Relaxed structures from a DFT study of S substituting for Ru at the Σ7 (321)[-111] symmetric tilt grain boundary in CsCl-type RuAl

They can include metastable forms and reference structures, such as a clean host or a free molecule. Learned potentials proposed many of the starting structures, and made any amorphous part.

A periodic cell (Al90Ru89S), relaxed in r2SCAN with the first 24 atoms held:
180
Lattice="8.6113 -6.4441 0 6.889 6.4441 0 0 0 24.3946" pbc="T T T"
Ru 3.424 -1.049 1.202
Ru 8.591 -1.049 1.202
Ru 13.757 -1.049 1.202
Al 6.037 -1.088 1.291
Al 11.203 -1.088 1.291
Al 7.759 5.356 1.291
Al 5.936 -0.895 22.916
Al 11.103 -0.895 22.916
Al 7.659 5.549 22.916
Ru 3.324 -0.909 22.984
Ru 8.491 -0.909 22.984
Ru 13.658 -0.909 22.984
Al 4.276 -3.051 24.081
Al 9.443 -3.051 24.081
Al 5.999 3.393 24.081
Ru 6.864 -3.088 24.207
Ru 12.03 -3.088 24.207
Ru 8.586 3.356 24.207
Al 7.646 -5.486 24.324
Al 4.201 0.958 24.324
Al 9.368 0.958 24.324
Ru 1.652 1.001 24.379
Ru 6.818 1.001 24.379
Ru 11.985 1.001 24.379
Ru 8.748 -5.115 2.068
Ru 5.306 1.331 2.071
Ru 10.468 1.331 2.071
Al 2.755 1.326 2.178
Al 7.922 1.33 2.178
Al 13.086 1.327 2.172
Ru 5.082 -2.862 2.709
Ru 10.249 -2.862 2.706
Ru 6.805 3.582 2.713
Al 7.671 -2.833 2.76
Al 4.227 3.611 2.762
Al 9.395 3.612 2.766
Ru 1.724 -0.523 3.616
Al 4.318 -0.522 3.629
Ru 6.889 -0.518 3.616
Al 9.486 -0.517 3.628
Ru 12.057 -0.52 3.614
Al 14.652 -0.521 3.627
Ru 6.933 -4.634 4.448
Al 9.524 -4.647 4.472
Ru 3.495 1.808 4.456
Al 6.086 1.799 4.485
Ru 8.659 1.812 4.461
Al 11.248 1.798 4.479
Ru 3.433 -2.351 5.18
Al 6 -2.355 5.158
Al 11.167 -2.353 5.152
Ru 8.598 -2.346 5.167
Ru 5.155 4.092 5.174
Al 7.725 4.088 5.172
Al 2.587 -0.049 6.004
Ru 5.173 -0.042 6.005
Al 7.757 -0.041 6.007
Ru 10.341 -0.039 6.005
Al 12.925 -0.04 6.001
Ru 6.897 6.4 5.998
Al 7.785 -4.169 6.824
Ru 10.367 -4.17 6.819
Ru 12.083 2.275 6.837
Al 4.354 2.273 6.855
Ru 6.923 2.269 6.851
Al 9.518 2.277 6.865
Al 9.452 -1.873 7.547
Al 4.289 -1.873 7.571
Ru 6.874 -1.88 7.564
Ru 12.051 -1.883 7.562
Al 6.017 4.57 7.554
Ru 8.61 4.556 7.588
Al 0.85 0.421 8.362
Ru 3.436 0.433 8.384
Al 6.016 0.41 8.389
Ru 8.617 0.435 8.398
Al 11.2 0.431 8.377
Ru 13.783 0.439 8.386
Al 6.115 -3.673 9.225
Ru 8.654 -3.683 9.209
Al 11.27 -3.67 9.207
Ru 5.244 2.768 9.279
Al 7.848 2.767 9.257
Ru 10.418 2.754 9.303
Al 2.526 -1.42 9.949
Al 7.669 -1.43 9.901
Ru 10.291 -1.41 9.934
Al 12.845 -1.4 9.89
Ru 5.108 -1.457 9.991
Ru 6.846 5.017 9.956
Al 4.369 0.942 10.65
Al 7.77 -5.471 10.704
Al 9.503 0.965 10.725
Ru 1.742 1.01 10.76
Ru 6.943 0.982 10.781
Ru 12.101 1.032 10.795
Al 9.415 -3.208 11.632
Al 6.039 3.115 11.956
Ru 3.416 3.156 11.998
Ru 6.899 -3.323 12.06
Al 4.303 -3.202 12.069
Al 6.06 -0.91 12.139
Al 11.248 -0.884 12.101
Ru 8.616 3.106 12.069
Al 7.765 5.493 12.138
Ru 8.636 -0.905 12.166
Ru 13.817 -0.92 12.159
Ru 3.382 -0.732 12.217
S 2.257 1.311 12.915
Ru 7.032 1.048 13.4
Ru 12.097 1.063 13.401
Al 7.727 -5.386 13.509
Al 4.595 1.03 13.517
Al 9.553 1.037 13.517
Al 2.438 -1.501 14.338
Ru 5.08 -1.4 14.306
Ru 10.212 -1.447 14.25
Ru 6.742 5.013 14.29
Al 7.608 -1.365 14.371
Al 12.739 -1.345 14.353
Ru 8.695 -3.612 14.939
Ru 5.244 2.851 14.95
Al 6.124 -3.638 15.004
Al 7.847 2.782 15.026
Ru 10.439 2.802 14.959
Al 11.308 -3.618 15.08
Al 0.84 0.472 15.848
Ru 3.465 0.478 15.781
Al 6.056 0.5 15.832
Ru 8.632 0.488 15.836
Al 11.193 0.47 15.832
Ru 13.789 0.487 15.819
Al 4.275 -1.819 16.698
Ru 6.872 -1.818 16.674
Al 9.453 -1.798 16.701
Ru 12.037 -1.798 16.68
Al 5.995 4.646 16.73
Ru 8.584 4.644 16.65
Al 7.767 -4.101 17.374
Ru 10.329 -4.111 17.373
Ru 6.891 2.346 17.399
Ru 12.056 2.339 17.394
Al 4.321 2.35 17.376
Al 9.487 2.359 17.384
Ru 8.598 -6.388 18.234
Al 2.574 0.053 18.202
Ru 5.149 0.051 18.202
Al 7.735 0.051 18.222
Ru 10.323 0.056 18.226
Al 12.912 0.058 18.223
Al 7.694 4.19 19.049
Al 5.969 -2.25 19.052
Ru 8.567 -2.253 19.056
Al 11.132 -2.259 19.053
Ru 3.397 -2.249 19.059
Ru 5.117 4.19 19.07
Ru 6.885 -4.526 19.78
Al 9.475 -4.536 19.773
Ru 3.438 1.916 19.777
Al 6.025 1.897 19.772
Ru 8.606 1.917 19.781
Al 11.196 1.909 19.778
Ru 1.686 -0.397 20.594
Al 4.279 -0.376 20.591
Ru 6.847 -0.396 20.595
Al 9.44 -0.381 20.601
Ru 12.017 -0.397 20.599
Al 14.609 -0.379 20.606
Ru 5.061 -2.702 21.478
Al 7.63 -2.713 21.457
Ru 10.229 -2.704 21.48
Al 4.184 3.726 21.464
Ru 6.784 3.739 21.477
Al 9.352 3.728 21.46
Al 2.628 1.478 22.096
Al 7.794 1.479 22.098
Al 12.962 1.481 22.099
Ru 8.638 -4.951 22.18
Ru 5.192 1.49 22.18
Ru 10.36 1.491 22.179

A periodic cell (Al90Ru89S), relaxed in r2SCAN with the first 24 atoms held:
180
Lattice="8.6113 -6.4441 0 6.889 6.4441 0 0 0 24.3946" pbc="T T T"
Ru 3.424 -1.049 1.202
Ru 8.591 -1.049 1.202
Ru 13.757 -1.049 1.202
Al 6.037 -1.088 1.291
Al 11.203 -1.088 1.291
Al 7.759 5.356 1.291
Al 5.936 -0.895 22.916
Al 11.103 -0.895 22.916
Al 7.659 5.549 22.916
Ru 3.324 -0.909 22.984
Ru 8.491 -0.909 22.984
Ru 13.658 -0.909 22.984
Al 4.276 -3.051 24.081
Al 9.443 -3.051 24.081
Al 5.999 3.393 24.081
Ru 6.864 -3.088 24.207
Ru 12.03 -3.088 24.207
Ru 8.586 3.356 24.207
Al 7.646 -5.486 24.324
Al 4.201 0.958 24.324
Al 9.368 0.958 24.324
Ru 1.652 1.001 24.379
Ru 6.818 1.001 24.379
Ru 11.985 1.001 24.379
Ru 8.759 -5.14 2.069
Ru 5.317 1.299 2.068
Ru 10.484 1.301 2.071
Al 2.765 1.3 2.172
Al 7.935 1.297 2.177
Al 13.1 1.299 2.178
Ru 5.105 -2.893 2.694
Al 7.695 -2.86 2.747
Ru 10.275 -2.891 2.694
Ru 6.83 3.549 2.69
Al 4.248 3.583 2.739
Al 9.416 3.584 2.747
Ru 1.751 -0.559 3.606
Al 4.345 -0.565 3.623
Ru 6.918 -0.561 3.611
Al 9.513 -0.564 3.625
Ru 12.085 -0.559 3.613
Al 14.679 -0.561 3.618
Ru 6.974 -4.68 4.444
Ru 3.529 1.764 4.435
Ru 8.7 1.76 4.443
Al 9.563 -4.692 4.464
Al 6.119 1.749 4.463
Al 11.287 1.752 4.473
Al 6.036 -2.411 5.145
Al 11.208 -2.405 5.148
Ru 5.192 4.042 5.148
Al 7.761 4.035 5.139
Ru 3.472 -2.404 5.164
Ru 8.639 -2.404 5.163
Al 2.638 -0.101 5.985
Ru 5.225 -0.106 5.994
Al 7.807 -0.108 5.992
Ru 10.392 -0.102 6.003
Al 12.975 -0.103 5.996
Ru 6.947 6.341 5.987
Al 7.843 -4.243 6.834
Ru 10.416 -4.23 6.81
Al 4.392 2.211 6.803
Ru 6.973 2.197 6.808
Al 9.571 2.205 6.835
Ru 12.14 2.201 6.827
Al 6.062 4.495 7.514
Ru 8.664 4.484 7.539
Al 4.347 -1.957 7.551
Ru 6.933 -1.966 7.551
Al 9.516 -1.952 7.554
Ru 12.103 -1.947 7.564
Al 0.946 0.376 8.339
Al 6.106 0.34 8.369
Ru 8.695 0.344 8.37
Al 11.272 0.341 8.395
Ru 13.852 0.346 8.38
Ru 3.53 0.353 8.357
Al 6.171 -3.777 9.224
Ru 8.731 -3.776 9.239
Al 11.322 -3.775 9.19
Ru 5.274 2.678 9.186
Al 7.903 2.655 9.183
Ru 10.462 2.659 9.251
Al 2.612 -1.516 9.862
Al 7.763 -1.537 9.876
Al 12.963 -1.497 9.94
Ru 6.947 4.972 9.889
Ru 5.2 -1.527 9.952
Ru 10.366 -1.521 9.969
Al 7.86 -5.593 10.688
Ru 7.062 0.815 10.746
Ru 1.848 0.861 10.744
Al 4.454 0.851 10.673
Al 9.604 0.859 10.711
Ru 12.209 0.869 10.797
Al 6.297 3.053 11.389
Ru 3.404 3.025 11.746
Al 9.493 -3.404 11.813
Al 11.28 3.098 11.788
Ru 6.951 -3.411 11.983
Ru 8.717 3.107 11.991
Al 6.099 -0.992 12.134
Al 11.303 -0.982 12.13
Al 7.789 5.469 12.104
Ru 3.469 -0.979 12.162
Ru 8.664 -1.022 12.189
S 5.107 3.825 13.115
Ru 6.879 1.046 13.377
Ru 1.696 1.058 13.377
Ru 12.02 1.096 13.377
Al 7.688 -5.419 13.512
Al 4.259 1.062 13.52
Al 9.427 1.097 13.499
Ru 5.004 -1.308 14.291
Ru 10.188 -1.277 14.277
Ru 6.739 5.107 14.271
Al 2.4 -1.267 14.381
Al 7.552 -1.273 14.393
Al 12.718 -1.072 14.46
Ru 8.633 -3.541 14.893
Ru 10.367 2.918 14.918
Al 6.06 -3.568 14.972
Al 11.172 -3.575 15.028
Al 7.804 2.837 14.969
Ru 5.204 2.815 15.101
Al 5.998 0.521 15.845
Al 0.808 0.575 15.838
Ru 3.407 0.587 15.847
Ru 8.575 0.568 15.841
Al 11.133 0.607 15.855
Ru 13.742 0.619 15.86
Ru 6.804 -1.761 16.674
Al 9.382 -1.756 16.686
Ru 11.971 -1.755 16.669
Al 4.203 -1.741 16.695
Al 5.931 4.734 16.711
Ru 8.507 4.688 16.653
Al 7.743 -4.01 17.388
Ru 10.289 -4.043 17.408
Ru 6.865 2.411 17.393
Al 9.467 2.422 17.371
Ru 12.027 2.42 17.403
Al 4.255 2.408 17.476
Ru 8.552 -6.329 18.228
Al 2.524 0.095 18.222
Ru 5.111 0.093 18.229
Al 7.693 0.102 18.224
Ru 10.275 0.103 18.223
Al 12.856 0.106 18.229
Ru 3.363 -2.206 19.062
Al 5.938 -2.205 19.068
Ru 8.536 -2.2 19.063
Al 11.108 -2.21 19.062
Ru 5.093 4.249 19.076
Al 7.661 4.243 19.061
Ru 6.853 -4.486 19.785
Al 9.439 -4.499 19.784
Ru 3.399 1.946 19.808
Al 5.995 1.941 19.773
Al 11.163 1.943 19.773
Ru 8.575 1.954 19.783
Ru 1.667 -0.365 20.607
Ru 6.834 -0.361 20.607
Ru 11.997 -0.363 20.605
Al 4.261 -0.349 20.604
Al 9.425 -0.343 20.605
Al 14.593 -0.34 20.609
Ru 5.044 -2.683 21.478
Al 7.613 -2.696 21.458
Ru 10.209 -2.679 21.478
Al 4.167 3.747 21.461
Al 9.335 3.747 21.458
Ru 6.765 3.761 21.475
Al 2.616 1.503 22.118
Al 7.788 1.501 22.105
Al 12.953 1.5 22.106
Ru 8.626 -4.933 22.186
Ru 5.185 1.509 22.185
Ru 10.352 1.509 22.183

A slab (Al90Ru89S, net moment 6.3 μB), relaxed in r2SCAN with the first 24 atoms held:
180
Lattice="8.6113 -6.4441 0 6.889 6.4441 0 0 0 36.19" pbc="T T F"
Al 6.046 -1.102 15.931
Al 11.212 -1.102 15.931
Al 7.768 5.342 15.931
Ru 3.434 -1.059 16.024
Ru 8.601 -1.059 16.024
Ru 13.768 -1.059 16.024
Ru 1.659 0.991 17.229
Ru 6.826 0.991 17.229
Ru 11.992 0.991 17.229
Al 7.652 -5.491 17.29
Al 4.207 0.953 17.29
Al 9.374 0.953 17.29
Ru 6.867 -3.093 17.421
Ru 12.033 -3.093 17.421
Ru 8.589 3.351 17.421
Al 4.282 -3.061 17.555
Al 9.449 -3.061 17.555
Al 6.005 3.383 17.555
Ru 3.332 -0.911 18.633
Ru 8.499 -0.911 18.633
Ru 13.665 -0.911 18.633
Al 5.945 -0.894 18.704
Al 11.111 -0.894 18.704
Al 7.667 5.55 18.704
Al 7.632 -5.664 6.506
Al 4.187 0.78 6.506
Al 9.354 0.78 6.506
Ru 1.625 0.766 6.578
Ru 6.792 0.765 6.578
Ru 11.959 0.766 6.578
Ru 5.247 -1.436 7.225
Ru 10.413 -1.436 7.225
Ru 6.969 5.008 7.225
Al 2.678 -1.516 7.281
Al 7.844 -1.516 7.281
Al 13.011 -1.515 7.281
Ru 8.779 -3.812 7.876
Ru 5.335 2.632 7.876
Ru 10.502 2.632 7.876
Al 6.174 -3.743 7.994
Al 11.341 -3.743 7.994
Al 7.896 2.701 7.994
Ru 3.469 0.364 8.843
Ru 8.636 0.364 8.844
Ru 13.803 0.364 8.844
Al 0.884 0.328 8.906
Al 6.051 0.328 8.906
Al 11.218 0.328 8.906
Ru 6.953 -1.953 9.628
Ru 12.12 -1.953 9.628
Al 4.361 -1.944 9.615
Al 9.527 -1.944 9.615
Al 6.083 4.5 9.615
Ru 8.675 4.491 9.628
Al 7.853 -4.23 10.344
Al 4.408 2.214 10.344
Al 9.575 2.214 10.345
Ru 10.422 -4.229 10.375
Ru 6.977 2.215 10.375
Ru 12.144 2.215 10.375
Al 2.619 -0.107 11.221
Ru 5.2 -0.102 11.215
Al 7.786 -0.107 11.221
Ru 10.367 -0.102 11.215
Al 12.953 -0.107 11.221
Ru 6.922 6.342 11.215
Ru 3.467 -2.402 12.016
Al 6.038 -2.4 12.05
Ru 8.634 -2.403 12.016
Al 11.205 -2.4 12.049
Ru 5.19 4.042 12.016
Al 7.76 4.044 12.05
Al 9.553 -4.683 12.733
Al 6.108 1.761 12.733
Al 11.275 1.761 12.733
Ru 6.962 -4.68 12.751
Ru 3.517 1.764 12.75
Ru 8.684 1.764 12.751
Ru 1.738 -0.559 13.602
Al 4.333 -0.572 13.589
Ru 6.905 -0.559 13.602
Al 9.499 -0.573 13.589
Ru 12.072 -0.559 13.602
Al 14.666 -0.572 13.589
Al 7.702 -2.863 14.445
Al 4.258 3.581 14.444
Al 9.424 3.581 14.445
Ru 5.109 -2.898 14.515
Ru 10.276 -2.897 14.514
Ru 6.832 3.546 14.515
Al 2.778 1.297 15.032
Al 7.944 1.296 15.032
Al 13.111 1.296 15.032
Ru 8.771 -5.151 15.141
Ru 5.326 1.293 15.141
Ru 10.492 1.293 15.141
Ru 8.64 -4.947 19.433
Ru 5.195 1.494 19.433
Ru 10.36 1.496 19.434
Al 2.628 1.493 19.51
Al 7.795 1.494 19.509
Al 12.96 1.494 19.508
Ru 10.235 -2.689 20.149
Ru 6.791 3.755 20.149
Ru 5.063 -2.687 20.151
Al 7.636 -2.707 20.168
Al 4.193 3.736 20.166
Al 9.361 3.74 20.178
Ru 1.688 -0.377 21.026
Al 4.28 -0.36 21.032
Ru 6.854 -0.379 21.026
Al 9.45 -0.357 21.029
Ru 12.023 -0.377 21.029
Al 14.619 -0.358 21.028
Ru 6.865 -4.511 21.831
Al 9.454 -4.521 21.844
Ru 3.423 1.936 21.835
Al 6.009 1.924 21.84
Ru 8.588 1.934 21.834
Al 11.173 1.927 21.841
Ru 3.397 -2.215 22.586
Al 5.967 -2.223 22.57
Ru 8.562 -2.218 22.569
Al 11.136 -2.219 22.575
Ru 5.116 4.228 22.567
Al 7.695 4.225 22.581
Ru 8.586 -6.36 23.427
Al 2.555 0.079 23.417
Ru 5.137 0.086 23.434
Al 7.724 0.081 23.41
Ru 10.306 0.087 23.432
Al 12.896 0.08 23.424
Al 7.731 -4.061 24.209
Ru 10.317 -4.058 24.222
Al 4.292 2.4 24.216
Ru 6.868 2.379 24.213
Al 9.454 2.399 24.212
Ru 12.038 2.376 24.219
Al 4.248 -1.77 24.981
Ru 6.828 -1.767 24.965
Al 9.413 -1.766 24.964
Ru 11.997 -1.762 24.981
Al 5.965 4.673 24.951
Ru 8.561 4.683 24.987
Ru 8.6 0.542 25.796
Ru 13.773 0.524 25.841
Al 0.875 0.566 25.836
Ru 3.444 0.553 25.806
Al 6.029 0.56 25.842
Al 11.2 0.552 25.843
Al 6.005 -3.612 26.609
Ru 8.594 -3.602 26.573
Al 11.183 -3.602 26.632
Al 7.744 2.813 26.605
Ru 10.329 2.824 26.593
Ru 5.159 2.863 26.611
Al 2.562 -1.316 27.33
Ru 5.126 -1.292 27.345
Al 7.696 -1.329 27.279
Ru 10.288 -1.291 27.344
Al 12.857 -1.323 27.311
Ru 6.858 5.142 27.343
Al 7.781 -5.394 28.161
Al 4.31 1.045 28.212
Al 9.489 1.026 28.184
Ru 12.089 0.943 28.334
Ru 1.746 1.011 28.299
Ru 6.935 0.952 28.309
Al 4.32 -3.171 28.925
Al 9.477 -3.158 28.916
Al 6.07 3.237 28.903
Ru 6.892 -3.097 28.973
Ru 12.075 -3.024 29.015
Ru 8.605 3.324 28.973
Ru 8.358 -0.893 29.621
Al 7.74 5.55 29.604
Ru 3.346 -0.895 29.662
Al 5.811 -0.886 29.704
Al 10.782 -0.855 29.719
S 13.059 -0.868 29.854

A slab (Al90Ru89S, net moment 6.6 μB), relaxed in r2SCAN with the first 24 atoms held:
180
Lattice="8.6113 -6.4441 0 6.889 6.4441 0 0 0 36.19" pbc="T T F"
Al 6.046 -1.102 15.931
Al 11.212 -1.102 15.931
Al 7.768 5.342 15.931
Ru 3.434 -1.059 16.024
Ru 8.601 -1.059 16.024
Ru 13.768 -1.059 16.024
Ru 1.659 0.991 17.229
Ru 6.826 0.991 17.229
Ru 11.992 0.991 17.229
Al 7.652 -5.491 17.29
Al 4.207 0.953 17.29
Al 9.374 0.953 17.29
Ru 6.867 -3.093 17.421
Ru 12.033 -3.093 17.421
Ru 8.589 3.351 17.421
Al 4.282 -3.061 17.555
Al 9.449 -3.061 17.555
Al 6.005 3.383 17.555
Ru 3.332 -0.911 18.633
Ru 8.499 -0.911 18.633
Ru 13.665 -0.911 18.633
Al 5.945 -0.894 18.704
Al 11.111 -0.894 18.704
Al 7.667 5.55 18.704
Al 7.631 -5.663 6.506
Al 4.186 0.781 6.506
Al 9.353 0.781 6.506
Ru 1.624 0.766 6.578
Ru 6.791 0.766 6.578
Ru 11.958 0.766 6.578
Ru 5.246 -1.435 7.225
Ru 10.413 -1.435 7.225
Ru 6.968 5.009 7.225
Al 2.677 -1.515 7.281
Al 7.844 -1.515 7.281
Al 13.01 -1.515 7.281
Ru 8.779 -3.811 7.876
Ru 5.334 2.633 7.876
Ru 10.501 2.633 7.876
Al 6.174 -3.742 7.994
Al 11.34 -3.742 7.994
Al 7.896 2.703 7.994
Ru 3.469 0.365 8.843
Ru 8.635 0.365 8.843
Ru 13.802 0.365 8.843
Al 0.884 0.329 8.906
Al 6.05 0.329 8.906
Al 11.217 0.329 8.906
Ru 6.952 -1.952 9.628
Ru 12.119 -1.952 9.628
Al 4.36 -1.943 9.615
Al 9.527 -1.943 9.615
Al 6.082 4.501 9.615
Ru 8.675 4.492 9.628
Al 7.852 -4.229 10.345
Al 4.407 2.215 10.344
Al 9.574 2.215 10.344
Ru 10.421 -4.228 10.375
Ru 6.977 2.216 10.375
Ru 12.143 2.216 10.375
Al 2.619 -0.107 11.221
Ru 5.199 -0.102 11.215
Al 7.785 -0.106 11.22
Ru 10.366 -0.102 11.215
Al 12.952 -0.106 11.221
Ru 6.921 6.342 11.215
Ru 3.467 -2.402 12.016
Al 6.038 -2.399 12.049
Ru 8.634 -2.402 12.016
Al 11.205 -2.399 12.049
Ru 5.189 4.042 12.016
Al 7.76 4.045 12.049
Al 9.552 -4.683 12.733
Al 6.108 1.761 12.733
Al 11.275 1.761 12.733
Ru 6.961 -4.68 12.751
Ru 3.517 1.765 12.75
Ru 8.684 1.765 12.75
Ru 1.738 -0.558 13.602
Al 4.332 -0.572 13.589
Ru 6.905 -0.559 13.602
Al 9.499 -0.572 13.589
Ru 12.072 -0.558 13.602
Al 14.666 -0.572 13.589
Al 7.702 -2.863 14.445
Al 4.258 3.581 14.444
Al 9.424 3.582 14.444
Ru 5.109 -2.897 14.514
Ru 10.276 -2.897 14.514
Ru 6.832 3.547 14.514
Al 2.778 1.297 15.031
Al 7.944 1.297 15.032
Al 13.11 1.297 15.032
Ru 8.77 -5.151 15.141
Ru 5.326 1.293 15.142
Ru 10.492 1.294 15.141
Ru 8.639 -4.948 19.431
Ru 5.193 1.497 19.432
Ru 10.358 1.496 19.436
Al 2.625 1.494 19.508
Al 7.793 1.492 19.51
Al 12.959 1.493 19.51
Ru 5.067 -2.688 20.15
Al 7.638 -2.708 20.171
Ru 10.236 -2.686 20.151
Al 4.194 3.739 20.172
Al 9.361 3.738 20.171
Ru 6.791 3.755 20.151
Ru 1.689 -0.379 21.029
Al 4.283 -0.356 21.028
Ru 6.853 -0.38 21.026
Al 9.447 -0.358 21.029
Ru 12.019 -0.378 21.03
Al 14.614 -0.36 21.024
Ru 6.862 -4.512 21.835
Al 9.45 -4.517 21.835
Ru 3.417 1.937 21.831
Al 6.006 1.923 21.84
Ru 8.586 1.937 21.833
Al 11.171 1.925 21.841
Ru 3.4 -2.212 22.574
Al 5.972 -2.218 22.577
Ru 8.566 -2.218 22.573
Al 11.146 -2.216 22.597
Ru 5.124 4.225 22.575
Al 7.696 4.223 22.583
Ru 8.577 -6.357 23.417
Al 2.56 0.083 23.423
Ru 5.136 0.088 23.428
Al 7.723 0.081 23.412
Ru 10.301 0.084 23.43
Al 12.883 0.07 23.426
Al 7.727 -4.054 24.214
Ru 10.306 -4.064 24.21
Al 4.275 2.389 24.203
Ru 6.87 2.376 24.212
Al 9.454 2.392 24.207
Ru 12.032 2.383 24.214
Al 4.264 -1.752 24.976
Ru 6.844 -1.761 24.977
Al 9.425 -1.775 24.967
Ru 12.018 -1.772 25.027
Al 5.985 4.686 24.964
Ru 8.577 4.684 24.979
Al 0.848 0.544 25.8
Al 6.025 0.531 25.837
Ru 8.59 0.544 25.804
Ru 13.753 0.539 25.816
Ru 3.421 0.556 25.845
Al 11.191 0.554 25.83
Al 6.013 -3.595 26.597
Ru 8.599 -3.622 26.591
Al 11.164 -3.613 26.594
Ru 5.151 2.826 26.589
Al 7.744 2.855 26.588
Ru 10.321 2.853 26.576
Al 7.676 -1.338 27.325
Ru 6.846 5.157 27.324
Al 2.52 -1.314 27.357
Ru 5.108 -1.303 27.367
Ru 10.287 -1.312 27.358
Al 12.882 -1.344 27.389
Al 7.78 -5.429 28.213
Al 4.393 1.021 28.181
Al 9.557 1.033 28.159
Ru 6.978 1.02 28.302
Ru 12.122 0.999 28.269
Ru 1.719 1.051 28.35
Al 9.381 -3.111 28.914
Al 5.992 3.344 28.904
Al 4.28 -3.185 28.958
Ru 6.848 -3.129 28.983
Ru 8.574 3.28 28.968
Ru 8.545 -0.827 29.624
Al 7.655 5.504 29.643
Ru 3.381 -0.867 29.67
Al 5.948 -0.871 29.676
Al 11.126 -0.839 29.651
Ru 13.74 -0.826 29.672
S 3.101 1.354 30.184
